Relaxed structures from a DFT study of these cases:
- MoO2Cl2 adsorbed on a full inhibitor layer of butanethiol (bound by BuSH → C4H9S* + ½ H2; 6.1 per nm²) on bare Cu(111)
- the reaction [C4H9S]* + MoO2Cl2 → Cl* + [C4H9S]MoO2Cl at a full inhibitor layer of butanethiol (bound by BuSH → C4H9S* + ½ H2; 6.1 per nm²) on bare Cu(111)
- MoO2Cl2 adsorbed on a full inhibitor layer of butanethiol (bound by BuSH → C4H9S* + ½ H2; 6.1 per nm²), less one molecule per cell, on bare Cu(111)
- the reaction MoO2Cl2 → MoO2Cl* + Cl* at a full inhibitor layer of butanethiol (bound by BuSH → C4H9S* + ½ H2; 6.1 per nm²), less one molecule per cell, on bare Cu(111)
- the reaction [C4H9S]* + MoO2Cl2 → Cl* + [C4H9S]MoO2Cl at a full inhibitor layer of butanethiol (bound by BuSH → C4H9S* + ½ H2; 6.1 per nm²), less one molecule per cell, on bare Cu(111)

They can include metastable forms and reference structures, such as a clean host or a free molecule. Learned potentials proposed many of the starting structures, and made any amorphous part.

A slab (C32Cl2Cu108H72MoO2S8), relaxed in r2SCAN+rVV10 with the first 54 atoms held:
225
Lattice="13.0813 0 0 -6.5407 11.3288 0 0 0 27.5" pbc="T T F"
Cu 2.907 0 6
Cu 7.267 0 6
Cu 11.628 0 6
Cu 0.727 1.259 6
Cu 5.087 1.259 6
Cu 9.448 1.259 6
Cu -1.454 2.518 6
Cu 2.907 2.518 6
Cu 7.267 2.518 6
Cu 0.727 3.776 6
Cu 5.087 3.776 6
Cu 9.448 3.776 6
Cu -1.454 5.035 6
Cu 2.907 5.035 6
Cu 7.267 5.035 6
Cu -3.634 6.294 6
Cu 0.727 6.294 6
Cu 5.087 6.294 6
Cu -1.454 7.553 6
Cu 2.907 7.553 6
Cu 7.267 7.553 6
Cu -3.634 8.811 6
Cu 0.727 8.811 6
Cu 5.087 8.811 6
Cu -5.814 10.07 6
Cu -1.453 10.07 6
Cu 2.907 10.07 6
Cu 1.454 0 8.055
Cu 5.814 0 8.055
Cu 10.174 0 8.055
Cu -0.727 1.259 8.055
Cu 3.634 1.259 8.055
Cu 7.994 1.259 8.055
Cu 1.454 2.518 8.055
Cu 5.814 2.518 8.055
Cu 10.174 2.518 8.055
Cu -0.727 3.776 8.055
Cu 3.634 3.776 8.055
Cu 7.994 3.776 8.055
Cu -2.907 5.035 8.055
Cu 1.454 5.035 8.055
Cu 5.814 5.035 8.055
Cu -0.727 6.294 8.055
Cu 3.634 6.294 8.055
Cu 7.994 6.294 8.055
Cu -2.907 7.553 8.055
Cu 1.454 7.553 8.055
Cu 5.814 7.553 8.055
Cu -5.087 8.811 8.055
Cu -0.727 8.811 8.055
Cu 3.634 8.811 8.055
Cu -2.907 10.07 8.055
Cu 1.454 10.07 8.055
Cu 5.814 10.07 8.055
Cu 6.521 1.235 10.114
Cu 10.907 1.234 10.108
Cu 2.171 1.26 10.139
Cu -0.007 2.517 10.086
Cu 4.35 2.51 10.115
Cu 8.728 2.477 10.089
Cu 2.167 3.748 10.09
Cu 6.54 3.734 10.086
Cu 10.898 3.75 10.1
Cu -0.023 5.026 10.105
Cu 4.381 5.008 10.073
Cu 8.709 5.007 10.104
Cu -2.2 6.275 10.082
Cu 2.162 6.305 10.092
Cu 6.54 6.267 10.141
Cu -0.018 7.537 10.106
Cu 4.346 7.505 10.117
Cu 8.72 7.529 10.093
Cu -2.209 8.803 10.111
Cu 6.56 8.796 10.087
Cu -4.358 10.09 10.106
Cu -0.014 10.052 10.11
Cu 4.356 10.056 10.098
Cu -2.185 11.301 10.129
Cu 2.163 11.281 10.079
Cu 6.542 11.312 10.096
Cu 2.176 8.781 10.151
Cu 2.899 5.068 11.99
Cu 5.12 8.774 12.05
Cu 9.489 1.173 12.107
Cu 0.712 1.3 12.143
Cu 7.333 2.444 12.131
Cu -1.456 2.541 12.147
Cu 9.445 3.656 12.124
Cu 0.704 3.787 12.127
Cu 5.11 3.778 12.128
Cu -1.461 5.026 12.135
Cu 0.703 6.305 12.125
Cu 9.387 6.315 12.139
Cu -1.552 7.487 12.092
Cu -3.684 8.833 12.138
Cu -5.812 10.123 12.145
Cu 0.678 11.313 12.133
Cu 2.852 0.053 12.198
Cu 5.098 1.277 12.161
Cu 2.887 2.539 12.219
Cu 7.274 4.964 12.162
Cu 5.106 6.293 12.213
Cu 7.247 7.467 12.158
Cu 0.755 8.801 12.16
Cu 2.963 9.999 12.163
Cu -1.495 10.064 12.189
Cu 5.103 11.222 12.157
Cu 2.928 7.528 12.309
O 3.295 4.015 13.699
S 10.129 5.048 13.833
S -0.742 8.693 13.845
S 8.616 0.066 13.892
S 12.326 1.211 13.893
S 6.601 3.59 13.939
S 7.84 8.788 13.907
S 4.069 0.587 14.034
Cl 0.672 5.232 14.213
O 5.026 6.151 14.366
Mo 3.387 5.654 14.484
S 2.684 8.04 14.541
H 5.033 8.615 14.548
H 8.726 2.25 14.898
H 7.213 5.632 15.086
H -3.38 7.889 15.141
H 1.133 0.464 15.196
C 4.204 8.846 15.221
H -3.41 9.662 15.191
H 3.993 9.918 15.153
C 8.981 1.252 15.255
H 2.882 2.283 15.319
C -4.019 8.76 15.293
C 0.329 1.18 15.394
H 10.063 1.197 15.392
C 3.829 1.761 15.445
H 4.633 2.494 15.358
C 7.25 4.579 15.368
H -1.538 6.142 15.412
H 0.535 9.917 15.405
H 0.756 2.183 15.482
H -1.11 3.667 15.537
H 8.293 4.282 15.49
C -2.332 5.405 15.535
C -0.419 9.4 15.512
H -1.205 10.141 15.667
H -3.173 5.855 16.07
C -1.823 4.147 16.21
H 7.147 1.009 16.339
H 10.429 3.445 16.345
H 5.384 4.481 16.437
H 0.402 7.623 16.402
C 8.222 0.871 16.509
H 5.595 11.153 16.464
C 12.588 0.811 16.614
C 6.445 4.298 16.621
H 7.637 7.846 16.604
C -0.379 8.362 16.613
C 4.549 8.434 16.642
C -4.774 8.711 16.607
H 11.76 1.52 16.713
Cl 2.796 5.332 16.74
H 4.772 7.363 16.674
H -1.329 7.821 16.651
H -5.42 9.594 16.677
H 1.828 11.133 16.708
H 3.102 0.244 16.783
H 4.842 0.467 16.832
C 3.89 1.007 16.76
H 6.537 3.239 16.884
H 5.484 8.944 16.905
H -0.398 5.213 17.423
H 2.537 8.328 17.361
H 8.559 2.736 17.54
H 6.718 6.218 17.527
C -1.156 4.433 17.556
C 8.67 1.664 17.732
C 3.489 8.765 17.678
H 3.343 9.853 17.707
H 1.122 0.08 17.836
C 6.897 5.17 17.789
H -3.225 7.759 17.754
C -3.863 8.646 17.827
H -3.185 9.506 17.826
C 0.315 0.816 17.906
H 9.74 1.493 17.897
H 2.845 2.526 17.877
H -0.608 3.537 17.867
H 7.98 5.07 17.935
H 0.801 9.587 17.933
H 0.805 1.788 18.025
C 3.753 1.924 17.971
H 4.578 2.641 17.973
C -0.129 9.013 17.972
H -0.924 9.738 18.182
H -2.688 5.729 18.413
C -2.134 4.819 18.659
H 6.817 1.436 18.829
H 10.214 4.024 18.824
H 5.082 4.931 18.941
H 0.745 7.262 18.901
C 7.888 1.279 18.98
H 5.468 10.896 19.011
C 12.529 0.522 19.122
C 6.162 4.839 19.081
H 3.907 7.155 19.054
C -0.052 7.985 19.092
C 3.851 8.246 19.061
C -4.649 8.603 19.131
H 8.034 0.223 19.223
H -0.99 7.429 19.174
H 7.78 7.727 19.163
H -5.283 9.488 19.237
H 2.887 0.461 19.325
C 3.739 1.145 19.28
H 11.77 1.298 19.255
H 4.646 0.543 19.39
H 6.37 3.815 19.401
H 4.824 8.625 19.387
H -1.617 4.998 19.603
H 8.195 1.868 19.847
H 3.111 8.538 19.809
H 6.456 5.508 19.892
H 0.04 0.478 20.038
H -3.986 8.561 19.997
H 3.677 1.812 20.142
H 0.143 8.456 20.057

A slab (C32Cl2Cu108H72MoO2S8), relaxed in r2SCAN+rVV10 with the first 54 atoms held:
225
Lattice="13.0813 0 0 -6.5407 11.3288 0 0 0 27.5" pbc="T T F"
Cu 2.907 0 6
Cu 7.267 0 6
Cu 11.628 0 6
Cu 0.727 1.259 6
Cu 5.087 1.259 6
Cu 9.448 1.259 6
Cu -1.454 2.518 6
Cu 2.907 2.518 6
Cu 7.267 2.518 6
Cu 0.727 3.776 6
Cu 5.087 3.776 6
Cu 9.448 3.776 6
Cu -1.454 5.035 6
Cu 2.907 5.035 6
Cu 7.267 5.035 6
Cu -3.634 6.294 6
Cu 0.727 6.294 6
Cu 5.087 6.294 6
Cu -1.454 7.553 6
Cu 2.907 7.553 6
Cu 7.267 7.553 6
Cu -3.634 8.811 6
Cu 0.727 8.811 6
Cu 5.087 8.811 6
Cu -5.814 10.07 6
Cu -1.453 10.07 6
Cu 2.907 10.07 6
Cu 1.454 0 8.055
Cu 5.814 0 8.055
Cu 10.174 0 8.055
Cu -0.727 1.259 8.055
Cu 3.634 1.259 8.055
Cu 7.994 1.259 8.055
Cu 1.454 2.518 8.055
Cu 5.814 2.518 8.055
Cu 10.174 2.518 8.055
Cu -0.727 3.776 8.055
Cu 3.634 3.776 8.055
Cu 7.994 3.776 8.055
Cu -2.907 5.035 8.055
Cu 1.454 5.035 8.055
Cu 5.814 5.035 8.055
Cu -0.727 6.294 8.055
Cu 3.634 6.294 8.055
Cu 7.994 6.294 8.055
Cu -2.907 7.553 8.055
Cu 1.454 7.553 8.055
Cu 5.814 7.553 8.055
Cu -5.087 8.811 8.055
Cu -0.727 8.811 8.055
Cu 3.634 8.811 8.055
Cu -2.907 10.07 8.055
Cu 1.454 10.07 8.055
Cu 5.814 10.07 8.055
Cu 6.534 1.242 10.14
Cu 10.887 1.243 10.133
Cu 2.17 1.251 10.122
Cu -0.005 2.518 10.081
Cu 4.364 2.524 10.101
Cu 8.725 2.511 10.115
Cu 6.532 3.743 10.11
Cu 10.897 3.749 10.094
Cu 2.18 3.76 10.09
Cu -0.024 5.035 10.103
Cu 4.351 5.02 10.103
Cu 8.735 5.022 10.093
Cu -2.191 6.304 10.088
Cu 2.181 6.311 10.104
Cu 6.526 6.297 10.102
Cu -0.01 7.541 10.097
Cu 4.356 7.52 10.133
Cu 8.719 7.53 10.101
Cu -2.2 8.813 10.135
Cu 2.156 8.788 10.126
Cu 6.527 8.798 10.134
Cu 4.374 10.044 10.112
Cu -4.368 10.068 10.094
Cu -0.006 10.066 10.102
Cu -2.179 11.318 10.097
Cu 2.175 11.321 10.076
Cu 6.542 11.318 10.091
Cu 7.306 5.017 12.046
Cu 0.736 1.277 12.128
Cu -1.452 2.566 12.14
Cu 2.911 2.581 12.135
Cu 0.705 3.771 12.091
Cu -1.48 5.034 12.116
Cu 2.913 5.061 12.076
Cu 0.714 6.307 12.123
Cu -1.454 7.5 12.134
Cu -5.827 10.125 12.136
Cu 2.909 10.059 12.07
Cu -3.641 11.268 12.132
Cu 0.749 11.268 12.146
Cu 9.459 1.225 12.169
Cu 5.1 1.28 12.15
Cu 7.269 2.575 12.182
Cu 9.462 3.731 12.174
Cu 5.111 3.777 12.195
Cu 5.104 6.239 12.188
Cu -3.618 6.316 12.172
Cu 7.271 7.46 12.155
Cu 2.901 7.592 12.229
Cu 5.088 8.747 12.206
Cu -3.65 8.796 12.153
Cu 0.729 8.799 12.18
Cu -1.458 10.131 12.154
Cu 5.069 11.231 12.156
S 3.55 1.231 13.869
S 7.947 1.309 13.928
S 12.323 1.296 13.869
S 7.853 8.816 13.886
S -0.83 8.853 13.898
Cl 1.557 4.985 14.016
S 10.024 5.035 13.996
S 5.007 4.996 14.202
S 3.973 7.975 14.31
H 7.377 5.359 14.373
H 2.752 10.022 14.65
H -0.98 5.941 14.863
H 4.497 10.223 14.855
H -1.016 4.17 14.957
H 5.473 0.515 15.139
C -1.592 5.08 15.139
C 6.551 5.502 15.077
C 3.639 9.604 15.135
H 0.953 2.356 15.21
H 6.447 6.578 15.235
H -3.286 9.444 15.164
H 0.987 0.59 15.341
H 9.884 0.99 15.325
H 9.333 2.669 15.331
H -3.658 7.719 15.321
C -4.087 8.725 15.341
H 0.593 10.166 15.304
C 4.66 1.211 15.352
C 0.335 1.467 15.355
C 9.004 1.629 15.417
H 5.069 2.224 15.411
H 1.014 8.433 15.368
C 0.199 9.152 15.408
Mo 3.347 6.058 15.951
H 7.463 3.902 16.167
O 1.856 6.795 16.327
C 6.808 4.752 16.378
H 11.87 0.702 16.617
C 3.886 0.849 16.603
H 2.975 1.445 16.647
C -0.502 1.534 16.617
H -1.109 2.446 16.616
C -2.06 5.173 16.577
H -1.153 8.016 16.63
H 7.333 8.355 16.631
C -4.868 9.001 16.61
C 3.466 9.554 16.642
H -5.249 10.028 16.587
H -2.974 11.132 16.556
H 7.851 0.341 16.693
C 8.236 1.366 16.698
H -2.648 6.088 16.703
C -0.634 8.981 16.666
H -1.412 9.75 16.686
H 7.355 2.01 16.751
Cl 2.954 3.929 16.825
H 5.877 4.348 16.788
H 10.339 4.342 16.797
H 2.766 8.764 16.911
H 2.971 10.486 16.931
H 8.374 6.075 16.995
O 4.455 6.525 17.137
H 5.299 8.542 17.139
H 5.381 10.276 17.334
H -0.271 4.304 17.424
C 7.448 5.67 17.411
H -0.265 6.044 17.395
C 4.73 9.408 17.477
C -0.91 5.18 17.58
H 6.773 6.514 17.568
H 1.013 0.595 17.817
H 5.137 2.107 17.807
H 5.559 0.408 17.898
H 9.977 0.918 17.891
C 4.71 1.1 17.865
C 0.362 1.475 17.873
C 9.105 1.578 17.935
H 1.03 2.342 17.889
H 9.513 2.595 17.917
H -3.614 7.78 17.869
H 0.915 8.231 17.947
C -4.054 8.784 17.881
C 0.202 9.058 17.944
H -3.21 9.477 17.903
H 0.797 9.976 17.933
H 8.416 4.164 18.643
C 7.718 4.997 18.745
C 4.374 9.246 18.948
C -1.432 5.2 19.011
C 3.879 0.987 19.136
H 3.821 8.317 19.1
C -4.895 8.956 19.137
H 3.373 0.021 19.203
H 12.009 0.527 19.2
C 8.348 1.34 19.234
C -0.451 1.424 19.159
H 3.112 1.764 19.16
H -1.111 2.29 19.241
H -2.041 4.317 19.22
H 6.79 4.606 19.173
H -2.07 6.071 19.183
H -1.253 8.114 19.244
H 7.378 8.221 19.168
C -0.64 9.016 19.211
H -5.354 9.949 19.171
H 7.995 0.307 19.298
H 7.474 1.992 19.305
H -1.311 9.875 19.278
H 3.741 10.071 19.292
H 8.147 5.698 19.464
H 5.259 9.22 19.584
H -0.618 5.23 19.738
H 4.5 1.1 20.028
H 0.201 1.418 20.035
H -4.293 8.835 20.04
H 8.982 1.529 20.103
H -0.007 9.019 20.101

A slab (C28ClCu108H63S7), relaxed in r2SCAN+rVV10 with the first 54 atoms held:
207
Lattice="13.0813 0 0 -6.5407 11.3288 0 0 0 27.5" pbc="T T F"
Cu 2.907 0 6
Cu 7.267 0 6
Cu 11.628 0 6
Cu 0.727 1.259 6
Cu 5.087 1.259 6
Cu 9.448 1.259 6
Cu -1.454 2.518 6
Cu 2.907 2.518 6
Cu 7.267 2.518 6
Cu 0.727 3.776 6
Cu 5.087 3.776 6
Cu 9.448 3.776 6
Cu -1.454 5.035 6
Cu 2.907 5.035 6
Cu 7.267 5.035 6
Cu -3.634 6.294 6
Cu 0.727 6.294 6
Cu 5.087 6.294 6
Cu -1.454 7.553 6
Cu 2.907 7.553 6
Cu 7.267 7.553 6
Cu -3.634 8.811 6
Cu 0.727 8.811 6
Cu 5.087 8.811 6
Cu -5.814 10.07 6
Cu -1.453 10.07 6
Cu 2.907 10.07 6
Cu 1.454 0 8.055
Cu 5.814 0 8.055
Cu 10.174 0 8.055
Cu -0.727 1.259 8.055
Cu 3.634 1.259 8.055
Cu 7.994 1.259 8.055
Cu 1.454 2.518 8.055
Cu 5.814 2.518 8.055
Cu 10.174 2.518 8.055
Cu -0.727 3.776 8.055
Cu 3.634 3.776 8.055
Cu 7.994 3.776 8.055
Cu -2.907 5.035 8.055
Cu 1.454 5.035 8.055
Cu 5.814 5.035 8.055
Cu -0.727 6.294 8.055
Cu 3.634 6.294 8.055
Cu 7.994 6.294 8.055
Cu -2.907 7.553 8.055
Cu 1.454 7.553 8.055
Cu 5.814 7.553 8.055
Cu -5.087 8.811 8.055
Cu -0.727 8.811 8.055
Cu 3.634 8.811 8.055
Cu -2.907 10.07 8.055
Cu 1.454 10.07 8.055
Cu 5.814 10.07 8.055
Cu 6.535 1.246 10.145
Cu 10.89 1.242 10.133
Cu 2.169 1.256 10.137
Cu -0.002 2.524 10.096
Cu 4.354 2.509 10.073
Cu 8.725 2.519 10.131
Cu 6.549 3.743 10.095
Cu 10.883 3.745 10.099
Cu 2.178 3.766 10.117
Cu -0.009 5.027 10.089
Cu 4.336 5.038 10.116
Cu 8.72 5.023 10.1
Cu -2.2 6.308 10.1
Cu 2.173 6.3 10.122
Cu 6.539 6.302 10.103
Cu -0.01 7.528 10.099
Cu 4.349 7.536 10.084
Cu 8.719 7.524 10.113
Cu -2.194 8.812 10.134
Cu 2.154 8.789 10.109
Cu 6.541 8.801 10.126
Cu -4.359 10.071 10.092
Cu -0.002 10.065 10.09
Cu 4.38 10.052 10.105
Cu -6.534 11.321 10.097
Cu -2.176 11.317 10.098
Cu 2.179 11.322 10.071
Cu 0.733 1.28 12.143
Cu 5.091 1.286 12.149
Cu -1.462 2.572 12.143
Cu 0.713 3.778 12.143
Cu 5.101 3.798 12.093
Cu -1.461 5.026 12.056
Cu 7.244 5.014 12.088
Cu 0.714 6.283 12.148
Cu -3.635 8.784 12.144
Cu -5.811 10.118 12.135
Cu -1.446 10.122 12.142
Cu 2.907 10.055 12.066
Cu -3.629 11.267 12.139
Cu 0.75 11.252 12.135
Cu 9.455 1.235 12.159
Cu 2.923 2.592 12.151
Cu 7.247 2.581 12.2
Cu 9.45 3.764 12.215
Cu 2.949 5.058 12.168
Cu -3.621 6.271 12.207
Cu 5.12 6.26 12.154
Cu -1.459 7.482 12.152
Cu 7.283 7.454 12.178
Cu 2.874 7.582 12.18
Cu 0.726 8.786 12.153
Cu 5.102 8.755 12.153
Cu 5.072 11.231 12.155
S 7.935 1.237 13.905
S 12.282 1.248 13.876
S 3.546 1.27 13.886
S -0.807 8.801 13.898
S 7.9 8.828 13.896
S 4.218 7.638 13.992
Cl 1.471 4.965 14.077
S 9.481 5.031 14.117
H -1.395 5.89 14.649
H 3.521 9.858 14.618
H -1.421 4.119 14.664
C -1.964 5.015 14.978
C 4.195 9.138 15.091
H 5.205 9.557 15.079
H 1.019 0.424 15.219
H -3.38 7.915 15.192
H 1.061 9.595 15.197
H -3.372 9.69 15.227
H 5.368 0.554 15.282
H 9.779 0.648 15.336
H 0.853 2.185 15.344
H 5.224 2.318 15.255
H 9.519 2.4 15.27
H 0.911 7.823 15.269
C -4.004 8.803 15.32
C 0.361 8.766 15.336
C 0.305 1.239 15.363
C 4.664 1.386 15.356
C 9.022 1.434 15.387
H 2.825 8.18 16.43
C -2.138 5.03 16.485
C 3.737 8.781 16.494
H 12.027 0.114 16.583
C -0.513 1.067 16.628
C 3.847 1.336 16.633
H 3.12 2.155 16.634
H 7.671 7.875 16.636
C -4.784 8.773 16.618
C -0.432 8.892 16.625
H -5.469 9.629 16.648
H -1.012 9.823 16.598
H 3.266 0.406 16.651
H 7.604 0.438 16.654
C 8.202 1.359 16.66
H 11.806 1.852 16.683
H 7.488 2.19 16.68
H -1.167 8.08 16.672
H 10.334 4.172 16.794
H -2.698 5.924 16.784
H 5.137 7.176 16.774
H -0.227 4.117 16.859
H -0.195 5.861 16.896
H 3.457 9.713 17.006
C -0.791 4.992 17.201
C 4.773 8.046 17.331
H 5.636 8.7 17.484
H 1.159 0.369 17.79
H 5.476 0.623 17.843
H -3.218 7.932 17.829
C -3.886 8.799 17.85
H -3.235 9.68 17.81
H 1.189 9.659 17.819
H 9.78 0.553 17.879
C 0.351 1.102 17.885
C 4.721 1.416 17.88
C 9.071 1.387 17.913
H 9.68 2.299 17.912
H 5.276 2.36 17.871
H 0.989 7.925 17.924
C 0.434 8.868 17.881
H 0.839 2.08 17.962
H 3.388 6.903 18.546
C -0.939 4.961 18.715
C 4.212 7.609 18.678
H -1.491 4.073 19.036
C -0.452 0.82 19.148
H -1.491 5.834 19.074
C -4.683 8.801 19.147
H -0.933 9.986 19.147
H 5.613 11.164 19.096
H 3.374 0.355 19.212
H 7.658 0.404 19.235
C 3.919 1.302 19.169
C 8.255 1.319 19.197
H 3.184 2.107 19.247
H 0.031 4.951 19.216
H 7.771 7.91 19.22
H 3.826 8.465 19.239
C -0.388 9.038 19.153
H -5.341 9.672 19.202
H 11.838 1.56 19.284
H 7.566 2.164 19.268
H 4.972 7.123 19.293
H -1.125 8.238 19.252
H 0.181 0.839 20.037
H 4.566 1.354 20.047
H -4.027 8.822 20.02
H 0.246 9.021 20.041
H 8.898 1.334 20.079

A molecule (C4ClH9MoO2S), relaxed in r2SCAN+rVV10:
18
C4ClH9MoO2S
C -0.676 0.841 1.485
C -0.528 -0.656 1.245
C -1.233 -1.147 -0.014
C -0.732 -0.533 -1.313
S 0.994 -1.044 -1.723
H -0.199 1.135 2.421
H -0.216 1.439 0.695
H -1.729 1.127 1.54
H -0.938 -1.202 2.099
H 0.531 -0.925 1.196
H -1.162 -2.236 -0.082
H -2.302 -0.907 0.049
H -0.776 0.555 -1.303
H -1.318 -0.889 -2.161
Mo 2.292 0.784 -1.232
O 1.364 2.162 -1.53
O 3.603 0.725 -2.287
Cl 3.025 0.77 0.916
